Relaxed structures from a DFT study of an O vacancy holding one H in amorphous InGaZnO4 of low density (4.75 g/cm³)

They can include metastable forms and reference structures, such as a clean host or a free molecule. Learned potentials proposed many of the starting structures, and made any amorphous part.

A periodic cell (Ga24HIn24O95Zn24, charge -1), relaxed in r2SCAN:
168
Lattice="13.9141 0 0 0 13.9141 0 0 0 13.9141" pbc="T T T"
O 12.028 2.22 0.063
O 6.275 9.02 0.098
O 3.642 5.7 0.236
Zn 4.899 1.395 0.343
O 11.089 8.723 0.283
Zn 2.301 9.802 0.311
O 6.699 12.271 0.516
O 6.889 1.543 0.554
In 7.324 7.242 0.552
In 11.045 10.86 0.646
O 4.123 13.541 0.564
In 13.289 8.423 0.795
O 0.33 5.578 0.921
O 1.454 8.197 0.881
O 8.946 10.659 1.054
O 13.071 10.481 1.153
Zn 9.37 4.893 1.272
Zn 2.198 6.438 1.349
O 4.921 3.181 1.434
O 11.327 4.418 1.441
Ga 5.282 12.59 1.612
O 8.989 6.697 1.751
Zn 5.434 9.096 1.803
O 11.034 0.529 2.031
Zn 10.425 7.927 2.04
Zn 6.728 2.729 2.073
O 2.135 10.907 2.084
Zn 12.8 5.531 2.177
In 11.564 2.514 2.353
O 12.308 7.469 2.418
O 8.056 4.194 2.53
O 6.332 7.426 2.47
O 3.851 8.486 2.728
O 5.038 10.941 2.684
O 10.774 11.695 2.693
In 0.207 11.208 2.766
Zn 4.136 4.125 2.891
Ga 9.114 10.836 2.869
O 2.889 5.666 3.041
Zn 7.583 6.078 3.203
O 13.439 13.083 3.248
O 5.703 13.412 3.246
O 9.709 9.181 3.345
Ga 3.299 10.151 3.273
Ga 11.559 13.201 3.285
O 13.344 2.487 3.369
O 7.058 2.062 3.888
In 4.719 7.015 3.931
O 10.148 2.651 3.962
Ga 8.432 3.297 4.114
O 5.658 5.144 4.113
O 12.514 5.248 4.063
O 7.915 11.49 4.081
Ga 6.099 11.79 4.055
O 3.972 2.844 4.417
Zn 12.64 7.178 4.405
O 13.883 10.189 4.543
Ga 1.859 5.832 4.6
O 0.739 7.294 4.599
In 13.63 0.822 4.669
In 5.351 1.217 4.677
O 8.496 6.71 4.748
Ga 13.265 3.78 4.777
O 11.649 0.081 4.946
O 2.831 9.806 4.99
O 1.1 4.265 5.129
In 9.522 8.381 5.206
Ga 1.199 8.962 5.184
O 1.511 1.076 5.481
Zn 2.267 2.783 5.607
O 3.393 6.186 5.607
O 5.497 11.088 5.633
O 8.242 4.16 5.696
O 11.474 7.96 5.696
O 4.366 13.661 5.712
In 10.722 1.759 5.769
In 4.703 4.354 5.853
O 5.749 7.527 5.86
O 12.618 2.543 5.988
Zn 8.347 11.496 6.062
Zn 13.886 11.355 6.18
In 7.35 6.093 6.3
O 8.189 9.52 6.359
O 1.614 12.157 6.473
Zn 2.556 13.809 6.571
O 5.733 2.055 6.718
In 5.996 9.391 6.78
Ga 5.335 12.595 6.835
O 9.791 12.4 6.88
O 9.11 1.522 6.968
O 1.107 9.133 7.022
O 7.117 12.835 6.974
O 3.298 3.476 7.125
Zn 3.997 7.198 7.127
In 7.529 2.943 7.173
Zn 12.018 8.95 7.172
O 12.449 10.836 7.184
In 2.761 10.638 7.298
O 6.061 4.837 7.404
O 4.077 9.074 7.621
O 8.518 6.848 7.911
Ga 4.308 2.212 7.975
O 4.227 11.96 8.147
In 8.665 13.721 8.104
O 3.288 0.724 8.213
Zn 8.505 8.821 8.296
In 10.96 11.551 8.36
O 10.316 9.403 8.502
O 6.805 9.731 8.707
Ga 0.677 9.078 8.819
O 8.338 3.739 8.856
O 4.109 6.585 8.912
O 12.876 8.47 8.911
Ga 8.533 5.557 9.219
O 1.541 10.691 9.204
O 5.08 2.913 9.565
In 5.277 5.083 9.624
O 9.946 12.909 9.602
O 7.647 0.783 9.679
In 3.999 13.396 9.784
Zn 3.673 8.129 9.893
O 1.626 8.07 10.026
Ga 11.503 9.133 9.953
Ga 5.843 10.596 10.003
O 5.922 12.437 10.134
Zn 7.627 2.602 10.218
O 7.065 5.891 10.3
O 11.684 10.897 10.359
O 4.115 9.976 10.466
O 9.737 5.329 10.597
Ga 2.396 10.704 10.832
Ga 4.552 1.77 11.031
Ga 7.107 13.528 11.02
O 11.029 7.913 11.198
Zn 11.299 6.042 11.284
O 2.892 12.419 11.327
In 10.174 11.931 11.427
O 4.429 4.994 11.558
O 6.418 10.051 11.683
Ga 1.102 8.095 11.794
O 7.233 3.349 11.872
O 3.954 7.9 11.995
H 6.369 0.537 12.091
In 8.123 5.308 12.062
O 1.563 6.252 12.113
O 8.211 12.482 12.066
O 1.569 9.823 12.253
O 9.49 10.144 12.347
O 12.398 4.983 12.448
Ga 3.394 6.217 12.417
Ga 4.934 9.35 12.535
O 4.378 2.399 12.703
O 13.418 7.664 12.699
Ga 10.044 8.444 12.665
O 8.699 7.246 12.853
Zn 3.665 12.393 13.044
Ga 0.017 5.88 13.084
O 9.219 0.887 13.209
O 11.259 12.432 13.19
Zn 8.216 2.499 13.263
In 7.633 10.717 13.277
O 9.546 4.08 13.379
Ga 11.391 3.857 13.527
In 5.104 4.246 13.457
O 3.987 10.551 13.612
O 6.834 5.363 13.764
Zn 7.721 13.764 13.828
In 11.055 0.422 13.872

A periodic cell (Ga24HIn24O95Zn24, charge -1), relaxed in HSE06:
168
Lattice="13.9141 0 0 0 13.9141 0 0 0 13.9141" pbc="T T T"
O 12.045 2.203 0.032
O 6.293 9.009 0.101
O 3.609 5.709 0.229
Zn 4.891 1.404 0.331
O 11.077 8.761 0.271
Zn 2.282 9.796 0.313
In 7.316 7.211 0.527
O 6.69 12.268 0.511
O 6.881 1.555 0.551
O 4.126 13.542 0.567
In 11.068 10.881 0.66
In 13.279 8.432 0.804
O 0.316 5.558 0.914
O 1.432 8.198 0.904
O 8.971 10.727 1.033
O 13.076 10.48 1.183
Zn 9.387 4.881 1.274
O 4.9 3.194 1.438
O 11.336 4.377 1.441
Zn 2.165 6.421 1.36
Ga 5.284 12.595 1.616
O 8.989 6.689 1.724
Zn 5.469 9.086 1.822
O 11.085 0.518 2.012
Zn 10.409 7.945 2.016
Zn 6.708 2.735 2.072
O 2.139 10.901 2.092
Zn 12.782 5.528 2.175
In 11.574 2.494 2.354
O 6.334 7.388 2.446
O 12.291 7.466 2.4
O 8.059 4.187 2.527
O 5.05 10.944 2.686
O 10.789 11.7 2.707
O 3.889 8.487 2.757
In 0.227 11.215 2.778
Zn 4.112 4.12 2.911
Ga 9.12 10.863 2.853
O 2.865 5.667 3.056
Zn 7.611 6.083 3.192
O 9.665 9.189 3.317
Ga 3.313 10.148 3.271
O 13.459 13.082 3.266
Ga 11.583 13.203 3.286
O 5.694 13.412 3.251
O 13.335 2.495 3.386
O 7.037 2.059 3.885
O 10.138 2.62 3.948
In 4.73 7.006 3.94
Ga 8.427 3.277 4.1
O 5.625 5.136 4.12
O 12.51 5.255 4.066
O 7.924 11.509 4.068
Ga 6.108 11.798 4.053
O 3.964 2.836 4.432
Zn 12.631 7.182 4.407
O 13.893 10.205 4.548
Ga 1.854 5.847 4.62
O 0.733 7.308 4.625
In 13.634 0.836 4.667
In 5.341 1.225 4.693
Ga 13.254 3.795 4.791
O 8.488 6.715 4.754
O 11.662 0.103 4.934
O 2.821 9.827 4.977
O 1.086 4.282 5.141
In 9.5 8.394 5.177
Ga 1.206 8.978 5.193
O 1.49 1.079 5.502
Zn 2.248 2.791 5.612
O 3.394 6.195 5.612
O 5.534 11.1 5.638
O 8.235 4.15 5.673
O 11.444 7.992 5.673
O 4.381 13.669 5.726
In 10.721 1.766 5.763
In 4.691 4.36 5.859
O 5.761 7.533 5.856
O 12.595 2.567 5.994
Zn 8.344 11.505 6.063
Zn 13.888 11.347 6.199
In 7.349 6.089 6.298
O 8.19 9.519 6.351
O 1.614 12.152 6.514
Zn 2.554 13.806 6.583
O 5.729 2.062 6.73
In 5.997 9.394 6.774
Ga 5.349 12.598 6.843
O 9.802 12.38 6.898
O 9.115 1.514 6.955
O 1.118 9.14 7.03
O 7.128 12.84 6.995
In 7.529 2.939 7.146
O 3.292 3.483 7.117
Zn 4.001 7.209 7.134
Zn 11.984 8.948 7.179
O 12.451 10.829 7.207
In 2.76 10.648 7.336
O 6.063 4.839 7.383
O 4.081 9.093 7.585
O 8.503 6.84 7.908
Ga 4.292 2.223 7.976
O 4.228 11.981 8.149
In 8.697 13.712 8.098
O 3.285 0.732 8.228
Zn 8.497 8.817 8.289
In 10.974 11.545 8.376
O 10.309 9.402 8.515
O 6.792 9.735 8.702
O 8.379 3.731 8.799
Ga 0.666 9.07 8.816
O 4.125 6.594 8.92
O 12.867 8.46 8.91
Ga 8.532 5.54 9.202
O 1.53 10.677 9.218
O 5.018 2.946 9.563
In 5.263 5.085 9.64
O 9.979 12.905 9.607
O 7.692 0.758 9.675
In 4.001 13.409 9.794
Zn 3.655 8.118 9.92
O 1.603 8.062 10.03
Ga 11.497 9.119 9.956
Ga 5.832 10.595 10.006
O 5.912 12.435 10.148
Zn 7.803 2.574 10.197
O 7.067 5.85 10.287
O 4.102 9.975 10.448
O 11.678 10.876 10.37
O 9.734 5.318 10.579
Ga 2.394 10.707 10.838
Ga 4.557 1.798 11.02
Ga 7.117 13.518 11.011
O 11.037 7.902 11.208
Zn 11.299 6.024 11.258
O 2.892 12.421 11.323
In 10.176 11.913 11.427
O 4.417 5.01 11.57
O 6.396 10.066 11.694
O 7.328 3.319 11.819
Ga 1.075 8.099 11.793
In 8.127 5.287 12.047
O 3.962 7.903 12.005
H 6.397 0.54 12.091
O 1.547 6.262 12.113
O 8.223 12.481 12.059
O 1.559 9.818 12.249
O 9.448 10.122 12.304
O 12.398 4.976 12.444
Ga 3.374 6.228 12.414
Ga 4.94 9.346 12.558
O 4.392 2.421 12.695
O 13.414 7.664 12.724
Ga 10.032 8.444 12.656
O 8.706 7.221 12.849
Ga 0.008 5.876 13.084
Zn 3.657 12.386 13.051
O 11.267 12.425 13.183
O 9.234 0.875 13.251
Zn 8.228 2.488 13.266
In 7.637 10.729 13.268
O 9.563 4.078 13.383
Ga 11.402 3.838 13.52
In 5.054 4.268 13.482
O 3.973 10.54 13.608
O 6.809 5.351 13.72
Zn 7.714 13.769 13.834
In 11.078 0.415 13.855

A periodic cell (Ga24HIn24O95Zn24, charge +1), relaxed in r2SCAN:
168
Lattice="13.9141 0 0 0 13.9141 0 0 0 13.9141" pbc="T T T"
O 12.075 2.226 0.066
O 6.308 9.012 0.139
O 3.691 5.596 0.189
Zn 4.857 1.38 0.285
O 11.122 8.785 0.295
Zn 2.33 9.772 0.377
O 6.86 1.486 0.477
In 7.397 7.26 0.592
O 6.703 12.261 0.605
O 4.117 13.525 0.557
In 11.149 10.893 0.727
In 13.341 8.421 0.816
O 0.372 5.524 0.916
O 1.507 8.133 0.852
O 9.027 10.776 1.039
O 13.165 10.483 1.183
Zn 9.403 4.855 1.292
Zn 2.229 6.357 1.323
O 11.358 4.41 1.437
O 4.969 3.123 1.469
Ga 5.267 12.625 1.655
O 9.04 6.663 1.782
Zn 5.455 9.084 1.84
O 11.099 0.521 2.045
Zn 10.466 7.912 2.033
Zn 6.775 2.602 2.066
O 2.169 10.883 2.122
Zn 12.836 5.518 2.17
In 11.623 2.515 2.357
O 12.343 7.459 2.408
O 8.051 4.151 2.51
O 6.362 7.411 2.483
O 5.058 10.943 2.683
O 3.879 8.493 2.783
In 0.254 11.234 2.82
O 10.865 11.686 2.76
Zn 4.185 4.092 2.91
Ga 9.18 10.863 2.861
O 2.941 5.649 3.028
Zn 7.615 6.046 3.204
O 9.714 9.182 3.305
Ga 3.338 10.157 3.326
O 13.496 13.106 3.313
Ga 11.616 13.223 3.329
O 5.692 13.415 3.302
O 13.385 2.479 3.405
O 7.097 2.019 3.905
In 4.752 6.992 3.926
O 10.174 2.664 3.951
Ga 6.173 11.767 4.01
Ga 8.449 3.287 4.108
O 5.695 5.131 4.15
O 12.558 5.248 4.057
O 7.983 11.518 4.073
Zn 12.65 7.166 4.407
O 3.996 2.839 4.459
Ga 1.878 5.84 4.569
O 0.759 7.305 4.581
O 13.874 10.232 4.599
In 13.665 0.839 4.734
In 5.38 1.228 4.729
O 8.523 6.738 4.733
Ga 13.31 3.794 4.791
O 11.674 0.105 4.986
O 2.803 9.83 5.032
O 1.15 4.272 5.134
In 9.552 8.406 5.182
Ga 1.164 8.972 5.196
O 3.402 6.167 5.603
O 5.498 11.063 5.559
O 1.489 1.102 5.663
Zn 2.284 2.79 5.656
O 8.261 4.185 5.678
O 11.501 7.984 5.692
In 10.775 1.819 5.76
O 4.298 13.736 5.777
In 4.673 4.367 5.868
O 5.757 7.538 5.856
O 12.661 2.582 6.02
Zn 8.377 11.504 6.047
In 7.358 6.112 6.257
Zn 13.831 11.402 6.251
O 8.218 9.547 6.359
O 1.58 12.173 6.582
Ga 5.318 12.57 6.715
Zn 2.539 13.813 6.684
O 5.844 1.971 6.811
In 5.994 9.399 6.767
O 9.766 12.532 6.9
O 7.092 12.852 6.85
O 9.18 1.652 7.005
O 1.059 9.131 7.044
Zn 3.98 7.209 7.098
In 7.569 3.032 7.202
O 3.37 3.381 7.181
Zn 12.07 8.981 7.155
In 2.74 10.586 7.242
O 12.324 10.894 7.162
O 6.062 4.859 7.379
O 4.077 9.055 7.62
O 8.485 6.804 7.921
Ga 4.427 2.169 8.042
O 4.301 11.826 8.038
In 8.531 13.863 7.953
Zn 8.483 8.751 8.29
In 10.744 11.486 8.328
O 3.455 0.666 8.444
O 10.275 9.373 8.506
O 6.809 9.693 8.698
O 4.07 6.564 8.881
O 12.871 8.579 8.941
Ga 0.694 9.103 8.858
O 8.11 3.751 9.011
O 1.587 10.707 9.231
Ga 8.518 5.556 9.269
In 5.391 5.177 9.495
O 7.458 0.803 9.636
O 5.094 2.961 9.637
O 9.185 12.583 9.684
In 4.024 13.076 9.671
Zn 3.661 8.103 9.88
Ga 11.471 9.198 9.952
Ga 5.864 10.474 10.036
O 1.629 8.081 10.059
O 5.93 12.358 10.202
Zn 7.129 2.597 10.28
O 11.533 11.033 10.269
O 7.066 5.979 10.371
O 4.118 9.941 10.474
H 2.377 2.655 10.569
O 9.757 5.367 10.607
Ga 7.559 13.136 10.565
Ga 2.411 10.667 10.872
Ga 3.763 3.042 11.087
O 11.077 7.99 11.228
Zn 11.316 6.103 11.295
O 2.992 12.411 11.327
O 4.298 4.84 11.421
In 10.11 11.891 11.539
O 6.437 10 11.716
Ga 1.101 8.08 11.829
O 4.089 7.773 11.945
O 7.153 3.398 11.985
In 8.172 5.306 12.095
O 1.58 6.237 12.119
O 8.121 12.565 12.201
O 1.595 9.806 12.29
O 9.377 10.114 12.306
O 12.396 4.999 12.444
Ga 3.402 6.15 12.406
Ga 4.974 9.255 12.568
O 4.411 2.426 12.668
O 13.43 7.645 12.728
Ga 10.067 8.477 12.695
O 8.779 7.228 12.903
Ga 0.025 5.853 13.091
Zn 3.737 12.31 13.076
Zn 8.259 2.461 13.214
O 11.29 12.422 13.198
O 9.268 0.868 13.253
O 9.563 4.056 13.38
In 7.598 10.71 13.356
Ga 11.413 3.852 13.52
In 5.242 4.189 13.525
O 4.009 10.471 13.604
O 6.843 5.436 13.756
In 11.121 0.427 13.888
Zn 7.769 13.732 13.892

A periodic cell (Ga24HIn24O95Zn24, charge +1), relaxed in HSE06:
168
Lattice="13.9141 0 0 0 13.9141 0 0 0 13.9141" pbc="T T T"
O 12.093 2.214 0.031
O 6.319 9.007 0.146
O 3.66 5.614 0.179
Zn 4.855 1.39 0.276
O 11.107 8.808 0.287
Zn 2.311 9.772 0.379
O 6.853 1.49 0.474
In 7.383 7.231 0.564
O 6.697 12.256 0.605
O 4.124 13.526 0.553
In 11.156 10.904 0.729
In 13.329 8.427 0.828
O 0.356 5.516 0.91
O 1.483 8.141 0.883
O 9.037 10.806 1.032
O 13.157 10.48 1.209
Zn 9.418 4.848 1.286
Zn 2.197 6.349 1.336
O 11.366 4.372 1.435
O 4.956 3.136 1.488
Ga 5.268 12.629 1.657
O 9.035 6.662 1.751
Zn 5.49 9.075 1.867
O 11.155 0.518 2.027
Zn 10.448 7.932 2.018
Zn 6.767 2.603 2.062
O 2.17 10.88 2.131
Zn 12.816 5.517 2.168
In 11.637 2.501 2.357
O 12.325 7.456 2.397
O 8.061 4.146 2.506
O 6.359 7.37 2.458
O 5.066 10.949 2.688
O 3.917 8.499 2.821
In 0.266 11.236 2.826
O 10.87 11.701 2.754
Zn 4.165 4.085 2.946
Ga 9.186 10.883 2.853
O 2.919 5.652 3.043
Zn 7.643 6.05 3.192
O 9.692 9.195 3.3
Ga 3.348 10.16 3.327
O 13.518 13.104 3.322
Ga 11.641 13.225 3.322
O 5.685 13.418 3.302
O 13.382 2.486 3.419
O 7.081 2.018 3.904
O 10.171 2.635 3.939
In 4.763 6.98 3.937
Ga 6.181 11.78 4.007
Ga 8.45 3.269 4.093
O 12.557 5.25 4.061
O 7.99 11.534 4.064
O 5.665 5.122 4.165
Zn 12.642 7.165 4.414
O 3.985 2.835 4.49
Ga 1.874 5.851 4.59
O 0.756 7.315 4.606
O 13.877 10.245 4.599
In 13.676 0.848 4.726
In 5.371 1.24 4.739
O 8.512 6.744 4.737
Ga 13.306 3.804 4.806
O 11.696 0.119 4.972
O 2.784 9.862 5.021
O 1.14 4.286 5.155
In 9.536 8.411 5.165
Ga 1.164 8.986 5.201
O 3.403 6.171 5.611
O 5.535 11.073 5.562
O 1.473 1.108 5.684
Zn 2.266 2.801 5.698
O 8.252 4.181 5.652
O 11.475 8 5.683
In 10.782 1.815 5.751
O 5.772 7.541 5.849
O 4.314 13.741 5.782
In 4.663 4.373 5.884
O 12.643 2.597 6.023
Zn 8.376 11.512 6.047
In 7.357 6.107 6.255
Zn 13.824 11.395 6.262
O 8.223 9.546 6.354
O 1.572 12.171 6.612
Ga 5.33 12.572 6.718
Zn 2.542 13.806 6.681
O 5.844 1.988 6.812
In 6 9.4 6.758
O 9.773 12.516 6.927
O 7.1 12.858 6.868
O 9.18 1.631 6.971
O 1.069 9.133 7.048
Zn 3.98 7.227 7.099
In 7.58 3.023 7.165
O 3.377 3.389 7.201
Zn 12.034 8.974 7.171
O 12.324 10.886 7.191
In 2.733 10.592 7.253
O 6.062 4.865 7.371
O 4.084 9.08 7.571
O 8.485 6.791 7.91
O 4.288 11.846 8.026
In 8.552 13.858 7.952
Ga 4.437 2.178 8.055
Zn 8.482 8.741 8.285
In 10.753 11.48 8.349
O 3.485 0.67 8.463
O 10.271 9.375 8.526
O 6.798 9.678 8.695
O 4.087 6.583 8.881
O 12.864 8.568 8.948
Ga 0.684 9.096 8.853
O 8.152 3.733 8.954
Ga 8.526 5.532 9.244
O 1.578 10.692 9.237
In 5.383 5.182 9.485
O 7.485 0.781 9.622
O 5.106 2.982 9.638
O 9.206 12.578 9.697
In 4.036 13.07 9.667
Zn 3.641 8.09 9.909
Ga 11.471 9.19 9.963
Ga 5.859 10.461 10.036
O 1.607 8.076 10.064
Zn 7.183 2.594 10.238
O 5.939 12.346 10.185
O 7.073 5.936 10.344
O 11.527 11.02 10.286
O 4.11 9.939 10.45
H 2.396 2.629 10.572
O 9.754 5.357 10.589
Ga 7.57 13.119 10.554
Ga 2.411 10.666 10.868
Ga 3.778 3.06 11.088
O 11.077 7.984 11.238
Zn 11.314 6.088 11.267
O 3.002 12.408 11.313
O 4.277 4.86 11.408
In 10.107 11.876 11.548
O 6.416 10.015 11.73
Ga 1.077 8.09 11.829
O 7.223 3.371 11.941
O 4.088 7.782 11.96
In 8.171 5.283 12.073
O 1.565 6.252 12.123
O 8.125 12.568 12.197
O 1.586 9.807 12.282
O 9.355 10.105 12.299
O 12.396 4.997 12.44
Ga 3.384 6.16 12.394
Ga 4.977 9.255 12.591
O 4.411 2.475 12.688
Ga 10.05 8.472 12.691
O 13.427 7.652 12.752
O 8.769 7.212 12.889
Ga 0.015 5.855 13.091
Zn 3.723 12.309 13.078
Zn 8.277 2.448 13.204
O 11.292 12.419 13.194
O 9.284 0.856 13.305
O 9.579 4.059 13.378
In 7.599 10.718 13.357
Ga 11.422 3.837 13.508
In 5.188 4.22 13.574
O 3.992 10.466 13.599
O 6.813 5.429 13.708
In 11.147 0.423 13.874
Zn 7.771 13.731 13.908

A periodic cell (Ga24HIn24O95Zn24, charge +1), relaxed in r2SCAN:
168
Lattice="13.9141 0 0 0 13.9141 0 0 0 13.9141" pbc="T T T"
O 12.044 2.205 0.008
Zn 7.758 13.718 0.01
O 3.539 5.831 0.169
O 11.083 8.887 0.263
Zn 4.812 1.58 0.373
Zn 2.171 10.009 0.387
O 6.827 1.542 0.539
In 7.4 7.209 0.511
O 4.041 13.739 0.547
O 6.59 12.33 0.575
In 5.205 4.75 0.658
O 6.926 9.162 0.727
In 13.291 8.448 0.778
In 11.222 10.997 0.759
O 0.324 5.575 0.89
O 9.131 11.288 0.947
O 1.438 8.291 0.966
Zn 9.409 4.825 1.247
O 13.197 10.519 1.202
Zn 2.103 6.51 1.32
O 11.34 4.369 1.389
Zn 5.2 9.41 1.417
Ga 5.173 12.78 1.621
O 8.99 6.607 1.759
O 4.89 3.089 1.911
Zn 10.37 7.941 1.94
O 11.208 0.468 2.02
O 5.963 6.369 2.012
Zn 12.768 5.543 2.117
Zn 6.761 2.404 2.238
In 11.705 2.473 2.303
O 12.24 7.469 2.346
O 2.205 10.848 2.29
O 8.067 4.009 2.429
O 4.972 11.127 2.653
O 4.198 8.56 2.831
Ga 9.166 11.014 2.76
In 0.288 11.239 2.862
O 10.949 11.653 2.874
O 2.81 5.602 3.005
Zn 3.671 3.875 3.13
Zn 7.536 5.855 3.105
O 9.546 9.262 3.108
O 5.677 13.563 3.281
O 13.439 2.481 3.419
Ga 3.437 10.136 3.419
O 13.577 13.125 3.389
Ga 11.692 13.217 3.369
In 4.795 6.879 3.83
O 10.242 2.622 3.88
Ga 6.147 11.871 3.945
O 12.582 5.27 4.014
O 7.96 11.615 4.003
O 7.128 2.047 4.096
Ga 8.545 3.283 4.077
Zn 12.575 7.205 4.341
O 5.855 5.191 4.51
O 8.282 6.895 4.513
Ga 1.793 5.867 4.588
O 0.688 7.328 4.56
O 13.845 10.239 4.631
O 3.859 2.844 4.72
In 13.72 0.863 4.8
In 5.34 1.279 4.825
Ga 13.298 3.816 4.782
O 11.731 0.12 5.017
In 9.433 8.472 4.994
O 2.824 9.736 5.082
O 1.125 4.295 5.231
Ga 1.136 8.979 5.197
O 3.364 6.182 5.532
O 5.458 11.105 5.486
O 8.447 4.269 5.601
O 11.371 8.047 5.562
In 10.796 1.831 5.736
O 5.692 7.645 5.811
O 4.244 13.763 5.799
O 1.406 1.185 5.953
O 12.649 2.637 6.03
In 4.596 4.419 6.014
Zn 8.369 11.526 5.957
Zn 2.167 2.881 6.077
In 7.276 6.13 6.096
O 8.182 9.581 6.296
Zn 13.799 11.435 6.252
O 1.559 12.205 6.557
Ga 5.283 12.577 6.688
O 9.127 1.59 6.849
In 5.982 9.472 6.751
O 7.063 12.833 6.801
Zn 2.545 13.833 6.799
O 5.844 1.984 6.881
Zn 3.938 7.377 6.915
O 9.766 12.494 6.857
In 7.6 3.065 7.014
O 1.082 9.112 7.04
Zn 11.944 8.981 7.077
In 2.695 10.614 7.244
O 12.317 10.879 7.174
O 6.157 4.827 7.376
O 3.419 3.454 7.458
O 4.072 9.134 7.686
O 8.488 6.791 7.754
In 8.533 13.827 7.87
O 4.245 11.884 8.019
Ga 4.526 2.191 8.227
Zn 8.482 8.707 8.186
In 10.73 11.475 8.328
O 10.25 9.358 8.463
O 3.542 0.691 8.577
O 4.006 6.594 8.648
O 6.816 9.625 8.714
O 8.46 3.704 8.756
O 12.809 8.518 8.835
Ga 0.617 9.085 8.817
Ga 8.608 5.526 9.082
O 1.519 10.697 9.219
In 5.357 5.292 9.319
O 7.531 0.715 9.566
O 5.423 2.962 9.705
Zn 3.55 8.114 9.683
O 9.249 12.531 9.666
In 4.118 13.036 9.738
Ga 11.461 9.158 9.896
Zn 7.54 2.574 9.975
O 1.561 8.022 9.959
Ga 5.955 10.373 10.122
O 7.14 5.851 10.194
O 6.023 12.251 10.184
O 11.549 10.974 10.258
O 9.797 5.382 10.49
O 4.096 9.987 10.497
Ga 7.634 13.075 10.536
Ga 2.333 10.755 10.849
O 4.42 4.955 11.193
O 11.106 7.999 11.223
Zn 11.321 6.115 11.257
O 2.982 12.442 11.353
In 10.132 11.818 11.547
Ga 5.318 3.402 11.582
O 7.208 3.251 11.747
O 3.896 7.691 11.716
Ga 1.189 8.004 11.764
O 6.326 9.813 11.858
In 8.215 5.318 11.951
O 1.564 6.131 12.05
O 1.702 9.722 12.23
O 9.268 10.073 12.246
O 8.147 12.554 12.197
Ga 3.412 6.01 12.281
Ga 4.586 9.278 12.282
O 12.363 4.997 12.424
O 13.496 7.65 12.699
Ga 10.053 8.495 12.658
O 8.875 7.142 12.875
Ga 0.013 5.84 13.045
O 4.55 3.041 13.144
O 11.374 12.441 13.121
O 9.201 0.91 13.315
Zn 8.161 2.509 13.3
O 9.508 4.042 13.304
Zn 2.962 12.618 13.332
In 7.572 10.734 13.405
Ga 11.373 3.827 13.465
O 6.78 5.455 13.464
O 4.104 10.058 13.84
H 1.698 11.825 13.843
In 11.068 0.406 13.86
